Relaxed structures from a DFT study of the aqueous equilibrium [LaF(H2O)8]²⁺ ⇌ [LaF(OH)(H2O)6]⁺ + H2O + H⁺

They can include metastable forms and fragments. Learned potentials proposed many of the starting structures.

A dissolved species (1 F, 12 H, 1 La and 6 O atoms, charge +2, singlet), relaxed in B3LYP-D4 in a continuum of water:
20
pbc="F F F"
La -0.163 -0.316 0.602
F -0.896 -1.964 1.987
O 2.274 -1.036 -0.025
O -2.613 -0.085 -0.359
O -1.086 2.041 1.332
O 1.442 0.678 2.435
O -0.444 -2.222 -1.206
O 0.249 0.91 -1.731
H 2.402 0.591 2.322
H -1.868 2.372 0.862
H 2.996 -0.389 0.031
H -0.096 -2.036 -2.093
H -2.915 0.778 -0.684
H -0.526 1.077 -2.29
H -0.457 2.78 1.331
H 2.413 -1.506 -0.862
H -0.097 -3.099 -0.976
H 0.92 0.547 -2.33
H 1.298 1.594 2.721
H -2.832 -0.715 -1.065

A dissolved species (1 F, 10 H, 1 La and 5 O atoms, charge +2, singlet), relaxed in B3LYP-D4 in a continuum of water:
17
pbc="F F F"
La -0.091 0.347 0.209
F -0.718 2.237 1.255
O 2.142 -0.195 1.457
O -2.112 -1.155 -0.469
O -0.703 -0.913 2.429
O -1.21 1.446 -1.897
O 1.914 0.937 -1.372
H 2.098 -0.76 2.245
H -2.173 -2.058 -0.119
H 1.755 0.965 -2.329
H -0.409 -1.833 2.523
H -1.362 0.884 -2.674
H 2.923 -0.495 0.964
H -1.638 -0.917 2.691
H -2.364 -1.221 -1.404
H 2.759 0.472 -1.262
H -0.811 2.259 -2.244

A dissolved species (1 F, 8 H, 1 La and 4 O atoms, charge +2, singlet), relaxed in B3LYP-D4 in a continuum of water:
14
pbc="F F F"
La -0.51 0.564 -0.632
F -1.664 2.029 -1.881
O -1.707 -1.496 0.403
O -0.742 1.238 1.857
O 1.906 1.288 -0.03
O 0.755 -1.225 -2.03
H -2.437 -1.333 1.021
H 2.304 0.889 0.761
H -0.539 0.567 2.529
H 1.243 -1.914 -1.55
H 2.581 1.211 -0.724
H 0.245 -1.696 -2.709
H -1.15 -2.166 0.833
H -0.287 2.044 2.153

A dissolved species (1 F, 10 H, 1 La and 5 O atoms, charge +2, singlet), relaxed in B3LYP-D4 in a continuum of water:
17
pbc="F F F"
La -0.103 0.409 0.317
F -0.699 2.215 1.52
O 2.2 -0.428 1.233
O -1.95 -1.226 -0.53
O -0.708 -1.037 2.423
O -1.292 1.462 -1.776
O 1.761 1.375 -1.249
H 2.872 -0.767 0.619
H -2.098 -1.317 -1.485
H 1.624 1.326 -2.209
H -0.462 -1.976 2.429
H -1.61 0.856 -2.464
H 2.205 -1.039 1.987
H -1.632 -1.013 2.719
H -1.966 -2.13 -0.177
H 2.686 1.122 -1.105
H -0.826 2.168 -2.252

A dissolved species (1 F, 16 H, 1 La and 8 O atoms, charge +2, singlet), relaxed in B3LYP-D4 in a continuum of water:
26
pbc="F F F"
La -0.088 -0.019 0.029
F -1.743 -1.345 1.116
O -1.729 2.067 -0.175
O 0.374 -2.334 -1.179
O -0.918 0.811 2.474
O -2.285 -0.838 -1.407
O 0.093 0.927 -2.449
O 2.451 -0.129 -0.872
O 1.267 2.185 0.65
O 1.487 -1.097 1.865
H -2.145 2.201 -1.041
H -2.463 2.072 0.461
H 0.964 -2.953 -0.721
H -0.427 -2.846 -1.374
H -1.446 -0.004 2.573
H -0.274 0.793 3.199
H -2.911 -0.124 -1.606
H -2.574 -1.203 -0.545
H 0.979 0.817 -2.83
H -0.512 0.529 -3.094
H 2.624 -0.926 -1.397
H 3.125 -0.141 -0.174
H 2.173 2.054 0.971
H 0.845 2.757 1.31
H 1.044 -1.458 2.649
H 2.089 -1.798 1.567

A dissolved species (1 F, 12 H, 1 La and 6 O atoms, charge +2, singlet), relaxed in B3LYP-D4 in a continuum of water:
20
pbc="F F F"
La -0.621 0.155 0.127
F -2.825 0.448 0.63
O 0.32 -1.527 -1.686
O -1.435 1.073 -2.199
O 1.532 -0.825 1.333
O -1.152 -2.189 1.202
O 1.25 1.777 -0.817
O -0.241 1.971 1.979
H 0.637 -1.142 -2.52
H 1.027 -2.126 -1.399
H -0.791 1.146 -2.921
H -2.226 0.678 -2.599
H 2.307 -0.248 1.412
H 1.41 -1.21 2.215
H -0.573 -2.933 0.971
H -2.056 -2.517 1.071
H 1.64 1.528 -1.67
H 2.007 1.942 -0.233
H -0.854 1.966 2.732
H 0.645 2.032 2.371

A dissolved species (1 F, 10 H, 1 La and 5 O atoms, charge +2, singlet), relaxed in B3LYP-D4 in a continuum of water:
17
pbc="F F F"
La -0.048 0.109 0.944
F 0.499 -0.708 2.985
O -0.043 0.537 -1.7
O -1.557 -1.825 0.082
O 1.795 1.932 0.667
O -2.389 1.242 0.756
O 1.771 -1.517 0.003
H 2.197 -1.294 -0.84
H -1.156 -2.542 -0.434
H 1.561 2.767 0.229
H -3.115 0.955 1.333
H 0.745 0.95 -2.086
H -0.248 -0.212 -2.282
H -2.365 -1.581 -0.397
H 2.645 1.668 0.278
H 2.489 -1.804 0.59
H -2.78 1.323 -0.129

A dissolved species (1 F, 16 H, 1 La and 8 O atoms, charge +2, singlet), relaxed in B3LYP-D4 in a continuum of water:
26
pbc="F F F"
La -0.115 0.315 -0.266
F -0.664 2.035 -1.693
O -2.261 1.516 0.779
O 0.825 -2.211 -0.496
O 0.774 2.611 0.813
O 1.695 0.197 -2.261
O 2.407 0.053 0.625
O -1.36 -0.807 -2.342
O -1.969 -1.43 0.636
O -0.121 -0.095 2.423
H -2.166 2.463 0.967
H -1.741 -1.688 -2.205
H -2.035 -2.292 0.198
H 1.328 -0.058 -3.122
H 0.821 3.319 0.151
H 2.613 -0.889 0.738
H -0.496 0.626 2.952
H 0.174 -2.916 -0.355
H -2.072 -0.283 -2.742
H 0.759 -0.252 2.8
H 1.634 2.624 1.261
H 2.621 0.463 1.478
H -1.697 -1.624 1.548
H 1.233 -2.414 -1.352
H -2.636 1.133 1.587
H 2.449 -0.396 -2.123

A dissolved species (1 F, 14 H, 1 La and 7 O atoms, charge +2, singlet), relaxed in B3LYP-D4 in a continuum of water:
23
pbc="F F F"
La -0.224 -0.306 0.012
F -1.788 -1.959 -0.242
O -0.122 -0.782 -2.608
O 0.469 1.875 1.426
O 1.363 -2.434 -0.049
O -2.355 0.535 1.364
O 0.377 -1.015 2.487
O -0.909 1.865 -1.346
O 2.216 0.458 -0.751
H 0.67 -0.442 -3.054
H -0.171 -1.718 -2.861
H 0.014 2.7 1.193
H 0.387 1.806 2.39
H 1.065 -3.18 -0.594
H 2.278 -2.268 -0.327
H -2.423 1.485 1.544
H -3.23 0.274 1.033
H -0.224 -0.712 3.186
H 0.479 -1.969 2.633
H -1.477 2.512 -0.898
H -1.334 1.701 -2.203
H 2.547 0.163 -1.613
H 2.392 1.412 -0.722

A dissolved species (1 F, 16 H, 1 La and 8 O atoms, charge +2, singlet), relaxed in B3LYP-D4 in a continuum of water:
26
pbc="F F F"
La -0.032 -0.093 -0.157
F -0.606 -0.97 -2.217
O -0.679 1.895 -1.847
O -2.679 -0.549 -0.19
O -1.271 1.923 1.143
O 1.626 1.976 0.343
O 0.089 -2.761 -0.031
O 2.03 -0.818 1.396
O 2.144 -0.197 -1.711
O -0.887 -0.854 2.275
H 2.973 -0.479 -1.293
H -0.067 2.647 -1.891
H -0.258 -3.176 0.775
H -1.872 2.455 0.598
H -3.236 0.162 0.164
H 2.759 -0.179 1.379
H 2.221 2.208 -0.387
H -1.703 -1.379 2.284
H -0.402 -3.171 -0.761
H -0.244 -1.377 2.778
H -2.993 -0.689 -1.098
H 1.133 2.789 0.537
H -0.68 1.515 -2.74
H -1.809 1.618 1.89
H 2.003 -0.819 -2.442
H 2.439 -1.676 1.202

A dissolved species (1 F, 12 H, 1 La and 6 O atoms, charge +2, singlet), relaxed in B3LYP-D4 in a continuum of water:
20
pbc="F F F"
La 0.716 -0.036 0.124
F 2.975 0.153 0.298
O 0.333 -1.755 2.085
O 0.495 -2.476 -0.859
O 0.476 2.481 -0.561
O -1.934 -0.001 -0.328
O 0.164 1.292 2.316
O 0.789 0.058 -2.514
H 0.057 -2.657 1.856
H -0.228 -1.498 2.834
H -0.19 -3.056 -0.491
H 0.414 -2.562 -1.822
H -0.233 2.718 -1.179
H 0.436 3.147 0.144
H -2.221 -0.136 -1.245
H -2.423 0.781 -0.026
H -0.237 2.172 2.24
H -0.305 0.856 3.045
H 0.096 -0.422 -2.995
H 0.819 0.939 -2.921

A dissolved species (1 F, 14 H, 1 La and 7 O atoms, charge +2, singlet), relaxed in B3LYP-D4 in a continuum of water:
23
pbc="F F F"
La -0.388 -0.311 -0.017
F -2.075 -1.771 -0.534
O 0.104 -0.679 -2.624
O 0.139 1.972 1.292
O 1.022 -2.572 -0.122
O -2.428 0.33 1.551
O 0.357 -0.988 2.419
O -1.213 1.774 -1.419
O 2.213 0.245 -0.367
H 0.855 -0.165 -2.962
H 0.299 -1.597 -2.869
H 0.343 2.737 0.731
H 0.862 1.936 1.939
H 0.668 -3.284 -0.679
H 1.939 -2.454 -0.416
H -2.492 1.245 1.867
H -3.318 0.101 1.24
H 1.255 -1.341 2.514
H 0.266 -0.325 3.122
H -1.776 2.414 -0.956
H -1.686 1.565 -2.24
H 2.45 1.179 -0.251
H 2.603 -0.011 -1.218

A dissolved species (1 F, 10 H, 1 La and 5 O atoms, charge +2, singlet), relaxed in B3LYP-D4 in a continuum of water:
17
pbc="F F F"
La 0.152 0.477 0.387
F 0.833 2.492 1.139
O -2.375 1.091 0.621
O -0.48 -0.804 2.572
O 1.699 -1.617 0.515
O 2.158 0.841 -1.292
O -0.819 0.281 -2.035
H 2.342 -1.791 -0.191
H 2.223 0.232 -2.045
H -1.356 -0.641 2.958
H -0.225 -0.035 -2.735
H -2.705 1.798 0.043
H -1.664 -0.172 -2.186
H -3.023 0.372 0.536
H -0.355 -1.766 2.61
H 1.354 -2.486 0.778
H 2.24 1.729 -1.675

A dissolved species with 12 outer waters (1 F, 40 H, 1 La and 20 O atoms, charge +2, singlet), relaxed in B3LYP-D4 in a continuum of water:
62
pbc="F F F"
La -0.172 -0.151 0.479
F -1.752 -1.701 1.647
O -0.271 2.488 0.037
O -0.046 -2.543 -0.784
O -1.637 0.69 2.742
O -2.607 0.46 -0.272
O -0.063 0.183 -2.193
O 2.366 -0.118 -0.378
O 1.186 1.279 2.258
O 1.189 -1.664 2.158
H -0.546 2.723 -0.884
H -0.938 2.893 0.644
H -0.03 -3.224 -0.078
H -0.893 -2.706 -1.269
H -2.004 -0.217 2.739
H -0.977 0.706 3.454
H -2.846 0.938 -1.099
H -3.235 -0.29 -0.208
H 0.686 -0.348 -2.529
H -0.843 -0.148 -2.704
H 2.434 -0.707 -1.164
H 2.986 -0.487 0.295
H 2.136 1.214 2.519
H 1.054 2.213 2.037
H 0.929 -2.604 2.096
H 2.166 -1.623 2.056
O -2.491 -2.892 -1.999
H -2.741 -3.771 -2.321
H -3.104 -2.683 -1.248
O -2.21 3.245 1.81
H -1.981 3.891 2.495
H -2.148 2.369 2.249
O 1.93 -1.785 -2.488
H 2.446 -2.399 -3.03
H 1.299 -2.321 -1.952
O -0.748 2.845 -2.637
H -1.695 2.613 -2.744
H -0.312 1.966 -2.666
O -0.341 -3.916 1.615
H -1.034 -3.222 1.746
H -0.696 -4.744 1.968
O 4.302 3.382 1.296
H 3.648 3.148 0.582
H 5.162 3.422 0.852
O 3.858 1.294 2.925
H 4.103 1.494 3.841
H 4.129 2.082 2.378
O -3.248 1.609 -2.699
H -3.034 0.77 -3.173
H -4.165 1.827 -2.924
O 3.837 -1.096 1.708
H 4.017 -0.269 2.22
H 4.661 -1.606 1.689
O -3.838 -2.002 0.154
H -4.651 -2.291 0.593
H -3.118 -2.001 0.841
O 2.484 2.638 -0.576
H 1.568 2.794 -0.268
H 2.542 1.654 -0.582
O -2.226 -0.737 -3.609
H -2.406 -1.578 -3.116
H -2.068 -0.989 -4.531

A dissolved species with 12 outer waters (1 F, 40 H, 1 La and 20 O atoms, charge +2, singlet), relaxed in B3LYP-D4 in a continuum of water:
62
pbc="F F F"
La -0.244 0.341 0.32
F -1.628 -1.226 1.704
O -1.585 2.615 0.533
O -0.242 -1.985 -1.015
O -0.449 1.125 2.834
O -2.686 -0.006 -0.751
O -0.366 1.312 -2.201
O 2.196 0.089 -0.973
O 1.449 2.372 0.729
O 1.514 -1.129 1.726
H -2.073 2.782 -0.299
H -2.282 2.581 1.234
H 0.554 -2.496 -0.728
H -1.015 -2.527 -0.72
H -0.196 0.476 3.513
H -0.057 1.988 3.086
H -2.93 0.801 -1.248
H -3.346 -0.075 -0.03
H 0.475 1.77 -2.439
H -0.401 0.517 -2.787
H 2.524 -0.707 -1.455
H 2.855 0.242 -0.262
H 2.298 1.978 1.015
H 1.165 2.933 1.481
H 1.089 -1.433 2.56
H 1.742 -1.932 1.204
O 1.872 -2.29 -4.575
H 2.243 -1.747 -5.287
H 1.04 -1.829 -4.303
O -0.156 -1.564 3.848
H -0.302 -2.346 4.4
H -0.847 -1.582 3.14
O -4.021 -0.19 1.721
H -3.164 -0.662 1.877
H -4.723 -0.783 2.026
O 2.172 2.275 -2.603
H 2.532 2.062 -3.477
H 2.348 1.477 -2.046
O -2.37 -3.234 0.16
H -2.164 -2.567 0.86
H -2.147 -4.093 0.549
O 3.527 0.65 1.395
H 2.943 -0.062 1.75
H 4.422 0.478 1.722
O -3.605 2.431 2.383
H -3.827 1.478 2.249
H -3.275 2.487 3.292
O 0.593 3.674 3.061
H -0.052 4.399 3.048
H 1.273 3.948 3.697
O 2.043 -3.169 -0.077
H 2.606 -2.932 -0.854
H 2.117 -4.127 0.04
O -2.749 2.509 -2.01
H -3.141 3.022 -2.732
H -1.857 2.209 -2.316
O -0.368 -1.09 -3.542
H -0.366 -1.526 -2.648
H -1.206 -1.344 -3.957
O 3.243 -2.111 -2.255
H 4.195 -2.051 -2.423
H 2.807 -2.207 -3.144

A dissolved species with 12 outer waters (1 F, 38 H, 1 La and 19 O atoms, charge +2, singlet), relaxed in B3LYP-D4 in a continuum of water:
59
pbc="F F F"
La -0.73 -1.609 -0.364
F -1.966 -3.476 -0.883
O -0.156 -1.867 -2.918
O -1.03 0.308 1.528
O 1.373 -3.212 -0.542
O -3.207 -1.047 0.738
O -0.18 -2.853 1.871
O -1.355 0.681 -1.571
O 1.537 -0.122 -0.182
H -0.048 -0.996 -3.364
H 0.687 -2.339 -3.088
H -0.863 1.211 1.167
H -0.536 0.234 2.378
H 2.033 -3.05 0.15
H 1.861 -3.195 -1.396
H -2.735 -0.32 1.196
H -3.683 -0.621 -0.017
H -0.722 -2.675 2.682
H 0.72 -2.533 2.095
H -1.125 1.454 -0.996
H -0.839 0.806 -2.4
H 2.031 0.001 -1.031
H 1.289 0.775 0.094
O 2.05 3.32 0.389
H 2.419 2.782 1.109
H 2.134 4.236 0.701
O -2.229 4.809 0.774
H -2.975 4.911 0.162
H -2.641 4.753 1.651
O 2.359 -3.075 -3.105
H 3.085 -2.466 -3.313
H 2.561 -3.892 -3.589
O 2.725 0.472 -2.555
H 3.13 1.362 -2.368
H 3.422 -0.069 -2.957
O -4.058 0.154 -1.569
H -4.585 0.965 -1.517
H -3.125 0.454 -1.683
O 0.401 -0.144 3.821
H 0.762 0.59 4.339
H 1.169 -0.56 3.362
O 0.3 0.704 -3.752
H 0.287 1.104 -4.634
H 1.241 0.703 -3.445
O -0.651 2.633 0.19
H -1.214 3.415 0.399
H 0.284 2.933 0.234
O 2.204 -1.425 2.163
H 3.141 -1.628 2.302
H 2.144 -0.953 1.3
O -1.527 -2.218 4.148
H -2.452 -2.027 3.865
H -1.056 -1.363 4.194
O 3.551 2.951 -1.921
H 3.065 3.113 -1.078
H 4.488 3.054 -1.697
O -4.105 -2.041 3.151
H -4.729 -1.409 3.54
H -3.932 -1.703 2.242

A dissolved species with 12 outer waters (1 F, 38 H, 1 La and 19 O atoms, charge +2, singlet), relaxed in B3LYP-D4 in a continuum of water:
59
pbc="F F F"
La -1.057 -0.182 0.458
F -2.387 -2.157 0.123
O -0.593 -0.721 -2.174
O -0.92 2.042 1.924
O 0.768 -2.184 0.214
O -3.355 0.28 1.685
O -0.626 -0.899 2.92
O -2.188 1.787 -0.903
O 1.18 1.114 -0.145
H 0.365 -0.542 -2.349
H -0.694 -1.695 -2.241
H -0.571 2.763 1.366
H -0.254 1.901 2.635
H 0.366 -2.788 -0.447
H 1.7 -2.053 -0.094
H -3.81 1.084 1.357
H -4 -0.458 1.592
H -0.025 -0.246 3.345
H -0.174 -1.775 2.984
H -3.017 2.132 -0.499
H -2.392 1.55 -1.842
H 1.563 0.771 -0.992
H 0.885 2.038 -0.322
O 2.973 1.218 1.888
H 2.353 1.205 1.11
H 3.412 2.082 1.851
O 4.734 -0.807 1.307
H 5.579 -0.414 1.04
H 4.156 -0.041 1.55
O 0.594 -3.343 2.68
H 1.468 -3.43 3.09
H 0.768 -3.029 1.758
O -0.935 -3.42 -1.62
H -1.638 -3.128 -0.985
H -1.203 -4.282 -1.97
O 0.97 1.186 3.74
H 1.79 1.217 3.187
H 1.211 1.516 4.618
O 3.492 0.764 -4.519
H 3.001 0.689 -5.352
H 3.755 1.697 -4.474
O -4.744 -2.081 1.253
H -3.905 -2.239 0.75
H -5.441 -2.032 0.582
O 3.323 -1.91 -0.704
H 3.726 -2.751 -0.966
H 3.91 -1.528 0.004
O -0.129 3.492 -0.382
H -0.93 3.038 -0.742
H -0.014 4.308 -0.889
O -2.463 0.805 -3.421
H -2.088 1.338 -4.137
H -1.736 0.198 -3.135
O -4.396 2.609 0.53
H -4.325 3.454 1.003
H -5.281 2.611 0.133
O 2.057 -0.146 -2.356
H 2.623 -0.81 -1.897
H 2.57 0.2 -3.124

A dissolved species (1 F, 15 H, 1 La and 8 O atoms, charge +1, singlet), relaxed in B3LYP-D4 in a continuum of water:
25
pbc="F F F"
La -0.038 0.141 -0.107
F -0.409 2.404 -0.758
O -0.014 1.537 2.156
O -1.552 -1.435 -1.629
O -2.606 1.062 -0.001
O -1.357 -1.51 1.691
O 2.432 1.137 -0.12
O 1.574 -1.939 -1.018
O 0.482 0.772 -2.702
O 1.215 -1.358 1.489
H -1.76 -1.043 2.438
H 1.723 -1.927 -0.028
H 2.712 1.541 -0.957
H -0.114 1.012 2.966
H 1.851 -0.999 2.123
H -1.048 -2.178 -1.998
H 0.12 1.661 -2.519
H -0.671 2.247 2.232
H -3.003 1.166 0.878
H -0.127 0.373 -3.343
H -2.296 -1.846 -1.161
H -2.243 1.941 -0.229
H -0.388 -1.614 1.924
H 3.119 0.483 0.086
H 2.402 -1.627 -1.412

A dissolved species (1 F, 9 H, 1 La and 5 O atoms, charge +1, singlet), relaxed in B3LYP-D4 in a continuum of water:
16
pbc="F F F"
La -0.446 -0.26 0.33
F -2.006 -1.004 1.818
O -2.018 1.878 -0.32
O 1.23 -1.161 2.181
O 1.533 -1.552 -0.884
O -1.202 -0.621 -2.162
O 0.37 1.931 0.802
H 2.342 -1.711 -0.372
H -1.216 2.32 0.063
H 2.121 -0.777 2.165
H 0.572 2.215 1.705
H -0.731 -1.282 -2.695
H -2.036 2.123 -1.258
H 1.835 -1.204 -1.738
H -1.277 0.161 -2.732
H 0.929 -1.057 3.098

A dissolved species (1 F, 7 H, 1 La and 4 O atoms, charge +1, singlet), relaxed in B3LYP-D4 in a continuum of water:
13
pbc="F F F"
La 0.695 0.085 0.529
F 2.416 0.964 1.733
O 1.778 -0.984 -1.607
O -1.4 0.798 1.953
O -0.577 1.457 -1.346
O 0.335 -2.066 1.325
H 1.524 -1.892 -1.838
H 1.761 -0.492 -2.444
H -2.101 0.138 2.078
H -1.861 1.621 1.724
H -1.229 2.119 -1.067
H -1.016 0.948 -2.046
H -0.325 -2.696 1.006

A dissolved species (1 F, 5 H, 1 La and 3 O atoms, charge +1, singlet), relaxed in B3LYP-D4 in a continuum of water:
10
pbc="F F F"
La 0.468 0.372 0.307
F 1.809 1.471 1.762
O 0.646 -2.197 0.748
O -1.795 1.61 -0.105
O 1.628 0.576 -1.678
H 0.098 -2.598 1.441
H 0.595 -2.806 -0.007
H -2.515 1.135 -0.551
H -2.214 2.071 0.641
H 1.281 0.367 -2.557

A dissolved species (1 F, 11 H, 1 La and 6 O atoms, charge +1, singlet), relaxed in B3LYP-D4 in a continuum of water:
19
pbc="F F F"
La 0.745 0.345 0.039
F 3.02 0.507 -0.177
O -1.705 -0.737 -0.193
O 0.485 -0.145 -2.561
O 1.233 -2.28 -0.171
O 0.416 -0.691 2.447
O -0.567 2.469 -1.099
O 0.324 2.333 1.334
H -2.336 -0.575 0.526
H -2.195 -0.538 -1.007
H 0.401 -1.075 -2.827
H -0.211 0.324 -3.046
H 0.483 -2.88 -0.035
H 1.952 -2.651 0.365
H -0.164 -0.216 3.063
H 0.148 -1.621 2.507
H -0.488 2.74 -0.143
H -1.512 2.316 -1.254
H -0.03 2.373 2.233

A dissolved species (1 F, 13 H, 1 La and 7 O atoms, charge +1, singlet), relaxed in B3LYP-D4 in a continuum of water:
22
pbc="F F F"
La -0.345 -0.227 0.312
F -1.714 -1.715 1.402
O 1.032 0.459 2.456
O -2.091 0.742 -1.433
O 0.843 2.135 -0.659
O 1.123 -0.208 -1.769
O -0.757 -2.012 -1.762
O 1.528 -2.052 0.743
O -1.633 1.766 1.553
H 0.94 1.373 2.767
H 1.984 0.274 2.476
H -2.036 0.315 -2.303
H -2.01 1.693 -1.613
H 1.616 2.412 -0.142
H 1.165 1.391 -1.251
H 2.006 -0.591 -1.659
H -0.444 -2.909 -1.572
H 0.055 -1.489 -2.034
H 1.753 -2.587 -0.035
H 1.365 -2.693 1.453
H -2.377 1.477 2.104
H -2.005 2.446 0.969

A dissolved species (1 F, 11 H, 1 La and 6 O atoms, charge +1, singlet), relaxed in B3LYP-D4 in a continuum of water:
19
pbc="F F F"
La -0.547 -0.025 0.271
F -2.493 -1.091 -0.342
O -0.007 -0.638 -2.31
O -2.183 1.816 1.291
O 2.128 0.08 -0.117
O 0.377 -2.546 0.245
O -0.113 2.296 -0.955
O -0.153 -0.373 2.56
H 0.933 -0.787 -2.497
H -0.462 -1.414 -2.674
H -2.691 1.523 2.064
H -2.84 2.202 0.69
H 2.612 -0.656 0.291
H 2.565 0.88 0.215
H 1.021 -2.768 0.936
H 0.794 -2.821 -0.586
H 0.157 3.054 -0.411
H 0.508 2.283 -1.7
H 0.392 -1.016 3.031

A dissolved species (1 F, 11 H, 1 La and 6 O atoms, charge +1, singlet), relaxed in B3LYP-D4 in a continuum of water:
19
pbc="F F F"
La 0.668 -0.387 0.307
F 2.205 -1.139 1.831
O 1.588 2.078 0.107
O 0.04 -2.289 -1.629
O 1.867 -0.461 -1.782
O -0.416 0.949 2.359
O -1.26 -1.954 1.235
O -1.479 0.859 -0.722
H 1.886 2.363 -0.772
H 1.064 2.817 0.454
H 0.711 -1.692 -2.065
H -0.8 -2.117 -2.079
H 2.063 0.279 -2.373
H -1.029 1.657 2.107
H 0.195 1.361 2.992
H -1.883 -1.546 1.858
H -1.812 -2.433 0.598
H -1.335 1.334 -1.556
H -2.272 0.321 -0.872

A dissolved species (1 F, 13 H, 1 La and 7 O atoms, charge +1, singlet), relaxed in B3LYP-D4 in a continuum of water:
22
pbc="F F F"
La -0.286 0.081 -0.006
F -1.268 -1.617 1.296
O 0.164 0.151 2.685
O -2.701 0.426 -1.057
O 1.923 1.829 0.116
O 1.095 0.498 -1.956
O -0.798 -1.979 -1.634
O 1.851 -1.438 0.516
O -1.208 2.475 0.676
H 1.066 -0.054 2.975
H -0.314 -0.704 2.696
H -2.946 1.309 -1.376
H -2.915 -0.178 -1.786
H 2.672 1.43 0.585
H 1.924 1.412 -0.794
H 1.565 -0.162 -2.484
H -0.941 -2.822 -1.175
H -0.114 -2.164 -2.297
H 2.394 -1.652 -0.259
H 1.683 -2.289 0.951
H -0.712 2.937 1.369
H -2.136 2.512 0.959

A dissolved species (1 F, 9 H, 1 La and 5 O atoms, charge +1, singlet), relaxed in B3LYP-D4 in a continuum of water:
16
pbc="F F F"
La 0.834 -0.191 0.497
F 2.297 -1.897 0.97
O -1.047 1.364 -0.658
O 1.831 1.763 1.202
O -0.982 -0.411 2.389
O 1.656 0.005 -2.005
O -1.032 -1.806 -0.539
H -0.726 -2.619 -0.972
H -1.93 0.991 -0.807
H 1.987 2.707 1.324
H -1.115 0.351 2.975
H 1.043 0.419 -2.634
H -1.873 -0.667 2.099
H 1.951 -0.812 -2.44
H -1.688 -1.429 -1.148
H -1.205 2.231 -0.253

A dissolved species (1 F, 7 H, 1 La and 4 O atoms, charge +1, singlet), relaxed in B3LYP-D4 in a continuum of water:
13
pbc="F F F"
La 0.662 -0.291 0.417
F 2.074 -2.015 0.895
O 1.822 0.741 -1.697
O 1.117 1.44 1.83
O -1.404 -1.33 1.683
O -1.358 -0.311 -1.312
H 1.709 0.305 -2.557
H 1.71 1.689 -1.874
H 1.173 2.257 2.338
H -2.021 -1.873 1.167
H -1.965 -0.721 2.19
H -1.277 0.229 -2.114
H -2.243 -0.12 -0.964

A dissolved species with 12 outer waters (1 F, 37 H, 1 La and 19 O atoms, charge +1, singlet), relaxed in B3LYP-D4 in a continuum of water:
58
pbc="F F F"
La -1.039 0.343 -0.037
F -2.715 -1.225 0.725
O -0.548 0.202 2.584
O -3.042 1.062 -1.577
O 0.804 2.221 0.777
O 0.246 1.122 -2.026
O -1.047 -1.682 -1.876
O 1.028 -1.281 0.339
O -2.366 2.356 1.057
H 0.396 -0.012 2.743
H -1.067 -0.537 2.975
H -2.969 2.033 -1.703
H -2.957 0.641 -2.465
H 1.734 1.893 0.797
H 0.76 2.866 0.036
H -0.135 0.84 -2.869
H -1.352 -2.491 -1.403
H -0.153 -1.905 -2.238
H 1.693 -1.102 -0.35
H 1.446 -0.989 1.185
H -1.822 2.835 1.724
H -2.515 2.998 0.326
O 3.324 1.093 0.708
H 3.166 0.703 -0.188
H 4.101 1.665 0.618
O -2.512 3.771 -1.324
H -2.934 4.601 -1.59
H -1.538 3.879 -1.481
O 0.657 -3.866 1.095
H 1.104 -4.488 0.499
H 0.817 -2.972 0.703
O 2.577 -3.162 3.088
H 1.931 -3.505 2.429
H 3.424 -3.563 2.839
O 2.554 0.044 -1.732
H 3.18 0.362 -2.399
H 1.661 0.534 -1.903
O 2.164 -0.463 2.704
H 2.5 -1.373 2.884
H 2.831 0.021 2.174
O -0.519 3.495 2.795
H -0.405 4.452 2.695
H 0.114 3.091 2.152
O 1.437 -2.231 -2.904
H 1.821 -3.028 -2.509
H 1.954 -1.483 -2.522
O -2.639 -0.54 -3.773
H -2.071 -0.201 -4.481
H -2.035 -1.044 -3.173
O -1.962 -3.634 -0.124
H -1.129 -3.813 0.359
H -2.314 -2.806 0.284
O -2.323 -1.81 3.258
H -1.927 -2.693 3.297
H -2.56 -1.675 2.305
O 0.183 3.634 -1.533
H 0.23 2.663 -1.859
H 0.756 4.154 -2.115

A dissolved species with 12 outer waters (1 F, 37 H, 1 La and 19 O atoms, charge +1, singlet), relaxed in B3LYP-D4 in a continuum of water:
58
pbc="F F F"
La -0.062 0.231 -0.293
F -1.487 -1.425 0.757
O 0.145 0.272 2.338
O -2.061 1.055 -1.748
O 2.269 1.968 -0.042
O 1.568 0.625 -2.14
O -0.553 -1.791 -2.005
O 1.967 -1.423 0.31
O -0.752 2.615 0.446
H 0.896 0.734 2.785
H 0.137 -0.625 2.704
H -2.666 1.618 -1.211
H -2.603 0.298 -2.077
H 2.937 1.439 0.444
H 2.24 1.605 -0.973
H 1.254 0.949 -2.996
H -0.494 -2.704 -1.626
H -0.035 -1.852 -2.842
H 2.357 -1.698 -0.555
H 1.539 -2.208 0.722
H -0.334 3.023 1.244
H -1.724 2.744 0.499
O 2.339 4.63 0.441
H 2.403 3.67 0.198
H 3.241 4.895 0.674
O 2.878 -1.567 -2.27
H 3.821 -1.412 -2.426
H 2.423 -0.643 -2.273
O 3.735 0.22 1.558
H 3.178 -0.506 1.182
H 4.654 -0.083 1.52
O -3.251 -1.318 -2.491
H -3.641 -1.5 -1.607
H -2.315 -1.614 -2.399
O -0.27 -4.347 -1.043
H -1.101 -4.845 -1.045
H -0.095 -4.142 -0.094
O -4.971 0.707 1.324
H -4.652 -0.159 0.961
H -4.807 0.657 2.278
O -3.477 2.58 0.073
H -4.039 3.337 -0.15
H -4.054 1.941 0.57
O -4.002 -1.592 0.198
H -4.37 -2.426 0.528
H -3.039 -1.593 0.46
O 0.237 -3.266 1.411
H 0.168 -3.627 2.308
H -0.495 -2.602 1.307
O 1.074 -2.285 -4.19
H 1.859 -2.093 -3.621
H 1.114 -1.629 -4.902
O 2.278 1.599 3.398
H 2.941 1.125 2.839
H 2.517 1.414 4.319
O 0.676 3.765 2.492
H 1.282 4.213 1.858
H 1.225 3.046 2.869
